Relaxed structures: R3m NiS(02-21) on I-42d AgAlTe2(101)

4 cells of NiS(02-21) on 3 of AgAlTe2(101), with [1-102] along [1-3-1]; the film is strained by +0.4% and −1.0% in the plane and +0.6% along its normal. The learned potential PET-MAD placed the film on the substrate, for up to three pairs of terminations. DFT then relaxed up to 6 Å on each side of the interface, with the rest of the substrate held and the rest of the film rigid, and the same atoms of each slab alone.

The interface (24 Ag, 24 Al, 60 Ni, 60 S and 48 Te atoms), relaxed in r2SCAN+rVV10:
216
Lattice="9.5066 6.7986 0 -9.5066 6.7986 0 0 0 48" pbc="T T F"
Te -2.223 3.923 6.934
Te 4.115 3.923 6.934
Te 0.946 10.721 6.934
Ag -0.236 2.425 7.752
Ag -3.405 9.223 7.752
Ag 2.933 9.223 7.752
Ag -6.717 5.281 8.405
Ag -0.379 5.281 8.405
Ag 5.958 5.281 8.405
Te -7.758 7.901 8.864
Te -1.42 7.901 8.864
Te 4.918 7.901 8.864
Al -3.079 3.264 9.282
Al 3.259 3.264 9.282
Al 0.09 10.063 9.282
Te -4.579 5.293 10.104
Te 1.759 5.293 10.104
Te -1.41 12.092 10.104
Al 0.016 0.611 10.783
Al -3.153 7.41 10.783
Al 3.185 7.41 10.783
Te -1.575 2.606 11.354
Te -4.743 9.405 11.354
Te 1.594 9.405 11.354
Ag -6.338 4.735 12.186
Ag 0 4.735 12.186
Ag 6.338 4.735 12.186
Te -8.051 6.804 12.887
Te -1.713 6.804 12.887
Te 4.625 6.804 12.887
Ag -6.338 8.873 13.588
Ag 0 8.873 13.588
Ag 6.338 8.873 13.588
Te -4.753 4.203 14.402
Te 1.584 4.203 14.402
Te -1.584 11.002 14.402
Al -3.169 6.212 14.989
Al 3.169 6.212 14.989
Al 0 13.011 14.989
Te -1.456 1.482 15.69
Te -4.625 8.281 15.69
Te 1.713 8.281 15.69
Al 0 3.551 16.391
Al -3.169 10.35 16.391
Al 3.169 10.35 16.391
Te -1.584 5.56 16.978
Te 4.753 5.56 16.978
Te 1.584 12.359 16.978
Ag -6.338 7.689 17.793
Ag 0 7.689 17.793
Ag 6.338 7.689 17.793
Te 1.456 2.959 18.494
Te -1.713 9.758 18.494
Te 4.625 9.758 18.494
Ag -3.169 5.028 19.195
Ag 3.169 5.028 19.195
Ag 0 11.827 19.195
Te -4.753 7.157 20.009
Te 1.584 7.157 20.009
Te 7.922 7.157 20.009
Al 0 2.368 20.597
Al -3.169 9.166 20.597
Al 3.169 9.166 20.597
Te -1.456 4.436 21.298
Te 4.882 4.436 21.298
Te 1.713 11.235 21.298
Al -6.338 6.505 21.998
Al 0 6.505 21.998
Al 6.338 6.505 21.998
Te 1.584 1.716 22.586
Te -1.584 8.514 22.586
Te 4.753 8.514 22.586
Ag -3.275 3.936 23.357
Ag 3.217 3.833 23.464
Ag 0.138 10.514 23.597
Te 1.454 5.946 24.069
Te 7.821 5.863 24.079
Te -4.909 6.022 24.138
Ag 0.053 1.124 24.823
Ag -3.173 8.073 24.827
Ag 3.655 7.543 24.988
Te -1.716 3.193 25.53
Te 2.119 9.915 25.456
Te -4.658 10.233 25.713
Al -0.266 5.307 25.951
Al 6.503 5.425 26.344
Al -6.411 5.475 26.26
Al -0.237 9.409 26.3
Te -1.567 7.332 26.961
Te -7.912 7.452 27.061
Te 5.034 7.334 27.387
Al 3.073 2.758 27.529
Al -3.164 2.845 27.698
Te 1.611 4.91 27.687
Te -0.861 11.451 27.665
Te -4.575 5.07 28.127
S -2.015 3.111 29.683
S 3.615 2.896 29.755
S 8.06 6.665 29.874
Ni 0.763 5.068 30.017
Ni 0.069 11.955 30.243
S -0.948 6.292 30.285
Ni 6.123 8.342 30.324
Ni -4.282 8.431 30.263
S -7.377 6.049 30.363
S 2.442 6.311 30.42
S 4.132 9.377 30.439
S -2.447 9.526 30.378
Ni -5.361 4.849 30.657
Ni 2.098 1.516 30.774
Ni -0.721 1.673 30.85
Ni -2.654 5.025 30.819
Ni 4.11 4.969 30.831
Ni 6.973 5.004 30.916
Ni -0.649 8.356 30.933
Ni 2.228 8.428 30.974
S 0.787 3.23 31.237
S 0.678 10.056 31.191
S -4.046 6.633 31.302
S 5.477 6.572 31.354
Ni 0.813 6.618 31.978
Ni -4.071 3.202 32.109
Ni -8.619 6.595 32.072
Ni -3.793 10.004 32.088
S -5.646 4.525 32.849
S -0.779 0.985 32.931
S 3.982 4.339 32.933
S -2.385 4.37 32.922
S -7.081 7.882 32.941
S -0.77 7.77 33.04
S -2.308 11.262 33.032
S 2.371 7.804 33.052
Ni -0.46 3.266 33.23
Ni 2.051 3.279 33.24
Ni 2.035 10.069 33.244
Ni -2.725 6.637 33.253
Ni 4.318 6.648 33.283
Ni -5.206 6.705 33.293
Ni 6.808 6.664 33.291
Ni -0.429 10.054 33.273
S 0.797 5.068 33.715
S 0.822 11.868 33.742
S -3.887 8.475 33.759
S 5.529 8.478 33.758
Ni 0.809 1.574 34.559
Ni -3.949 4.957 34.57
Ni 5.57 4.953 34.601
Ni 0.805 8.368 34.624
S -0.788 2.869 35.454
S 2.4 2.876 35.455
S -5.542 6.269 35.454
S -2.353 6.276 35.455
S 3.965 6.269 35.454
S 7.153 6.276 35.455
S -0.788 9.668 35.454
S 2.4 9.675 35.455
Ni -0.44 5.14 35.763
Ni 2.056 5.144 35.764
Ni -5.193 8.539 35.763
Ni -2.697 8.543 35.764
Ni 4.314 8.539 35.763
Ni 6.809 8.543 35.764
Ni -0.44 11.939 35.763
Ni 2.056 11.943 35.764
S -3.947 3.505 36.292
S -8.7 6.904 36.292
S 0.806 6.904 36.292
S -3.947 10.303 36.292
Ni 0.808 3.413 37.025
Ni -3.946 6.813 37.025
Ni 5.561 6.813 37.025
Ni 0.808 10.212 37.025
S -0.773 4.707 37.947
S 2.384 4.709 37.949
S -5.526 8.106 37.947
S -2.37 8.108 37.949
S 3.981 8.106 37.947
S 7.137 8.108 37.949
S -0.773 11.505 37.947
S 2.384 11.507 37.949
Ni -2.667 3.557 38.297
Ni 4.278 3.557 38.297
Ni -7.42 6.956 38.297
Ni -0.475 6.956 38.297
Ni 2.086 6.956 38.297
Ni 9.032 6.956 38.297
Ni -2.667 10.356 38.297
Ni 4.278 10.355 38.297
S 0.805 1.902 38.645
S -3.948 5.301 38.645
S 5.559 5.301 38.645
S 0.805 8.701 38.645
Ni 0.807 5.277 39.615
Ni -3.947 8.677 39.615
Ni 5.56 8.677 39.615
Ni 0.807 12.076 39.615
Ni -0.446 2.048 40.442
Ni 2.058 2.047 40.444
Ni -5.199 5.447 40.442
Ni -2.696 5.446 40.444
Ni 4.307 5.447 40.442
Ni 6.811 5.446 40.444
Ni -0.446 8.847 40.442
Ni 2.058 8.846 40.444
S -2.317 3.169 40.511
S 3.929 3.169 40.511
S -7.071 6.568 40.511
S -0.824 6.569 40.511
S 2.436 6.568 40.511
S 8.682 6.569 40.511
S -2.317 9.967 40.511
S 3.929 9.968 40.511
S 0.806 3.645 41.085
S -3.947 7.044 41.085
S 5.559 7.044 41.085
S 0.806 10.443 41.085

The strained slab of R3m NiS(02-21) alone (60 Ni and 60 S atoms), relaxed in r2SCAN+rVV10:
120
Lattice="9.5066 6.7986 0 -9.5066 6.7986 0 0 0 25.6" pbc="T T F"
S -1.776 3.099 7.114
S -6.652 6.426 7.128
S -1.083 6.538 7.134
S -1.912 9.888 7.136
Ni 0.28 5.02 7.717
S 2.299 6.025 7.744
Ni -3.269 8.416 7.742
S 4.227 9.422 7.71
S -5.244 9.489 7.72
Ni 1.406 11.867 7.748
S -0.555 12.893 7.718
Ni 6.269 8.516 7.759
Ni -0.612 1.588 8.233
Ni -5.418 4.996 8.218
Ni -2.306 5.006 8.185
Ni -7.091 8.313 8.178
Ni -0.62 8.445 8.201
Ni -2.399 11.706 8.228
Ni 4.189 4.946 8.303
Ni 2.369 8.252 8.262
S 0.954 3.148 8.607
S -3.838 6.53 8.636
S 5.734 6.586 8.572
S 0.968 9.952 8.585
Ni -4.05 3.201 9.441
Ni -8.788 6.612 9.442
Ni 0.93 6.585 9.417
Ni -3.981 9.979 9.443
S -2.347 4.332 10.292
S -5.579 4.438 10.339
S -7.089 7.738 10.302
S -0.747 7.738 10.301
S -2.337 11.123 10.345
S -0.82 1.04 10.354
S 3.97 4.396 10.38
S 2.446 7.805 10.386
Ni -0.423 3.225 10.625
Ni 2.065 3.22 10.618
Ni -5.174 6.623 10.629
Ni -2.679 6.603 10.617
Ni 4.333 6.61 10.624
Ni 6.809 6.623 10.625
Ni -0.423 9.99 10.598
Ni 2.052 10.031 10.638
S 0.828 5.033 11.092
S -3.939 8.425 11.109
S 5.536 8.437 11.108
S 0.76 11.831 11.102
Ni -3.933 4.922 11.943
Ni 0.824 1.524 11.95
Ni 5.585 4.922 11.973
Ni 0.821 8.322 11.96
S -0.771 2.832 12.816
S 2.418 2.838 12.817
S -5.524 6.231 12.816
S -2.336 6.238 12.817
S 3.982 6.231 12.816
S 7.171 6.238 12.817
S -0.771 9.63 12.816
S 2.418 9.637 12.817
Ni -0.422 5.102 13.125
Ni 2.073 5.106 13.126
Ni -5.176 8.502 13.125
Ni -2.68 8.506 13.126
Ni 4.331 8.502 13.125
Ni 6.827 8.506 13.126
Ni -0.422 11.901 13.125
Ni 2.073 11.905 13.126
S -3.93 3.467 13.654
S -8.683 6.866 13.654
S 0.824 6.866 13.654
S -3.93 10.265 13.654
Ni 0.825 3.376 14.387
Ni -3.928 6.775 14.387
Ni 5.578 6.775 14.387
Ni 0.825 10.174 14.387
S -0.755 4.669 15.309
S 2.401 4.671 15.311
S -5.509 8.069 15.309
S -2.352 8.07 15.311
S 3.998 8.069 15.309
S 7.154 8.07 15.311
S -0.755 11.468 15.309
S 2.401 11.47 15.311
Ni -2.649 3.519 15.66
Ni 4.296 3.519 15.659
Ni -7.403 6.919 15.66
Ni -0.458 6.918 15.659
Ni 2.104 6.919 15.66
Ni 9.049 6.918 15.659
Ni -2.649 10.318 15.66
Ni 4.296 10.318 15.659
S 0.823 1.864 16.007
S -3.931 5.264 16.007
S 5.576 5.264 16.007
S 0.823 8.663 16.007
Ni 0.824 5.24 16.977
Ni -3.929 8.639 16.977
Ni 5.577 8.639 16.977
Ni 0.824 12.038 16.977
Ni -0.428 2.01 17.805
Ni 2.075 2.009 17.806
Ni -5.182 5.41 17.805
Ni -2.678 5.409 17.806
Ni 4.325 5.41 17.805
Ni 6.828 5.409 17.806
Ni -0.428 8.809 17.805
Ni 2.075 8.808 17.806
S -2.3 3.131 17.873
S 3.946 3.132 17.874
S -7.053 6.531 17.873
S -0.807 6.531 17.874
S 2.453 6.53 17.873
S 8.7 6.531 17.874
S -2.3 9.93 17.873
S 3.946 9.93 17.874
S 0.823 3.607 18.447
S -3.93 7.006 18.447
S 5.577 7.006 18.447
S 0.823 10.405 18.447

The interface (24 Ag, 24 Al, 60 Ni, 60 S and 48 Te atoms), relaxed in r2SCAN+rVV10:
216
Lattice="9.5066 6.7986 0 -9.5066 6.7986 0 0 0 48" pbc="T T F"
Te -7.851 7.977 6.986
Te -1.513 7.977 6.986
Te 4.825 7.977 6.986
Te -4.704 5.383 7.944
Te 1.634 5.383 7.944
Te -1.535 12.182 7.944
Al -3.585 3.091 8.238
Al 2.753 3.091 8.238
Al -0.416 9.89 8.238
Al 0.004 0.51 8.863
Al -3.165 7.308 8.863
Al 3.173 7.308 8.863
Te -1.454 2.64 9.592
Te -4.623 9.439 9.592
Te 1.715 9.439 9.592
Ag -6.191 4.862 10.241
Ag 0.147 4.862 10.241
Ag 6.484 4.862 10.241
Te -8.073 6.777 11.013
Te -1.735 6.777 11.013
Te 4.602 6.777 11.013
Ag -6.358 8.859 11.692
Ag -0.02 8.859 11.692
Ag 6.318 8.859 11.692
Te -4.753 4.203 12.534
Te 1.584 4.203 12.534
Te -1.584 11.002 12.534
Al -3.169 6.212 13.121
Al 3.169 6.212 13.121
Al 0 13.011 13.121
Te -1.456 1.482 13.822
Te -4.625 8.281 13.822
Te 1.713 8.281 13.822
Al 0 3.551 14.523
Al -3.169 10.35 14.523
Al 3.169 10.35 14.523
Te -1.584 5.56 15.11
Te 4.753 5.56 15.11
Te 1.584 12.359 15.11
Ag -6.338 7.689 15.925
Ag 0 7.689 15.925
Ag 6.338 7.689 15.925
Te 1.456 2.959 16.626
Te -1.713 9.758 16.626
Te 4.625 9.758 16.626
Ag -3.169 5.028 17.327
Ag 3.169 5.028 17.327
Ag 0 11.827 17.327
Te -4.753 7.157 18.141
Te 1.584 7.157 18.141
Te 7.922 7.157 18.141
Al 0 2.368 18.729
Al -3.169 9.166 18.729
Al 3.169 9.166 18.729
Te -1.456 4.436 19.429
Te 4.882 4.436 19.429
Te 1.713 11.235 19.429
Al -6.338 6.505 20.13
Al 0 6.505 20.13
Al 6.338 6.505 20.13
Te 1.584 1.716 20.718
Te -1.584 8.514 20.718
Te 4.753 8.514 20.718
Ag -3.169 3.845 21.532
Ag 3.169 3.845 21.532
Ag 0 10.643 21.532
Te -4.882 5.913 22.233
Te 1.456 5.913 22.233
Te 7.794 5.913 22.233
Ag 0 1.184 22.934
Ag -3.169 7.982 22.934
Ag 3.169 7.982 22.934
Te -4.735 10.121 23.738
Te -1.553 3.328 23.751
Te 1.602 10.128 23.76
Al 0.004 5.343 24.331
Al -6.31 5.339 24.366
Al 6.356 5.327 24.37
Te -1.458 7.422 24.994
Te 4.983 7.47 25.044
Te -7.901 7.323 25.053
Al 3.117 2.626 25.665
Al -0.016 9.542 25.74
Al -3.05 2.731 25.826
Te 1.723 4.784 26.23
Te -4.648 4.738 26.346
Te -1.58 11.542 26.43
Ag 2.978 7.228 26.834
Ag -2.923 7.003 27.254
Ag -9.356 6.818 27.449
Ag 3.064 9.957 27.595
Te -5.413 8.247 27.745
Ag -3.289 9.953 27.793
Te -1.65 2.157 27.945
Te 0.788 8.409 27.954
Ag 0.341 3.908 28.408
S -2.396 7.118 29.695
S -8.144 7.219 29.681
S 2.13 10.861 29.833
S 2.35 3.678 30.003
Ni -5.441 9.238 30.054
S -3.96 3.406 30.296
Ni -1.013 5.687 30.295
Ni 3.529 9.277 30.326
S -3.61 10.369 30.334
Ni 0.096 12.429 30.292
S 7.604 6.623 30.363
S 0.926 6.612 30.452
Ni -2.039 2.104 30.595
Ni 0.936 8.939 30.562
Ni 0.762 2.324 30.722
Ni -1.869 9.05 30.722
Ni -3.713 5.737 30.788
Ni 2.816 5.597 30.888
Ni 5.7 5.698 30.896
Ni -6.831 5.899 30.896
S 4.144 7.328 31.106
S -5.218 7.361 31.189
S -0.7 3.862 31.253
S -0.532 10.66 31.296
Ni -0.584 0.504 32.007
Ni 4.394 3.904 31.986
Ni -5.128 3.963 32.051
Ni -0.35 7.316 32.089
S -2.17 1.784 32.805
S 1.253 8.637 32.775
S 1.089 1.688 32.852
S -6.804 5.104 32.913
S -3.574 5.185 32.915
S -2.044 8.479 32.874
S 2.737 5.015 32.98
S 5.883 5.144 33.004
Ni 0.764 3.928 33.194
Ni -1.721 3.971 33.248
Ni 3.059 7.35 33.193
Ni -6.488 7.379 33.175
Ni -3.962 7.381 33.197
Ni 5.519 7.372 33.198
Ni -1.702 10.767 33.228
Ni 0.785 10.776 33.222
S -0.399 5.771 33.708
S -5.21 9.167 33.663
S 4.305 9.177 33.685
S -0.481 12.591 33.702
Ni -0.463 2.254 34.517
Ni -5.217 5.677 34.517
Ni -0.468 9.052 34.513
Ni 4.286 5.671 34.563
S -2.063 3.57 35.395
S 1.125 3.577 35.395
S -6.816 6.97 35.395
S -3.628 6.977 35.395
S 2.69 6.97 35.395
S 5.879 6.976 35.395
S -2.063 10.369 35.395
S 1.125 10.376 35.395
Ni 3.039 2.442 35.704
Ni -1.715 5.841 35.704
Ni 0.781 5.845 35.705
Ni 7.792 5.841 35.704
Ni -3.972 9.244 35.705
Ni 3.039 9.24 35.704
Ni 5.534 9.244 35.705
Ni 0.781 12.644 35.705
S -0.468 0.806 36.232
S -5.222 4.206 36.232
S 4.285 4.206 36.232
S -0.468 7.605 36.232
Ni -0.467 4.114 36.965
Ni -5.221 7.514 36.965
Ni 4.286 7.514 36.965
Ni -0.467 10.913 36.965
S 2.706 2.009 37.888
S -2.048 5.408 37.888
S 1.109 5.41 37.889
S 7.459 5.408 37.888
S -3.644 8.809 37.889
S 2.706 8.807 37.888
S 5.862 8.809 37.889
S 1.109 12.208 37.889
Ni 0.812 0.859 38.238
Ni -3.942 4.258 38.238
Ni 3.004 4.258 38.237
Ni 5.565 4.258 38.238
Ni -1.75 7.657 38.237
Ni 0.812 7.657 38.238
Ni 7.757 7.657 38.237
Ni 3.004 11.056 38.237
S -0.47 2.603 38.585
S -5.223 6.002 38.585
S 4.284 6.002 38.585
S -0.47 9.402 38.585
Ni -0.468 5.978 39.556
Ni -5.221 9.378 39.556
Ni 4.285 9.378 39.556
Ni -0.468 12.777 39.556
Ni -1.721 2.749 40.383
Ni 0.783 2.748 40.385
Ni -6.474 6.148 40.383
Ni -3.971 6.148 40.385
Ni 3.033 6.148 40.383
Ni 5.536 6.147 40.385
Ni -1.721 9.548 40.383
Ni 0.783 9.547 40.385
S -3.592 3.87 40.452
S 2.654 3.87 40.452
S -8.345 7.269 40.452
S -2.099 7.27 40.452
S 1.161 7.269 40.452
S 7.407 7.27 40.452
S -3.592 10.668 40.452
S 2.654 10.669 40.452
S -0.469 4.346 41.025
S -5.222 7.745 41.025
S 4.284 7.745 41.025
S -0.469 11.144 41.025
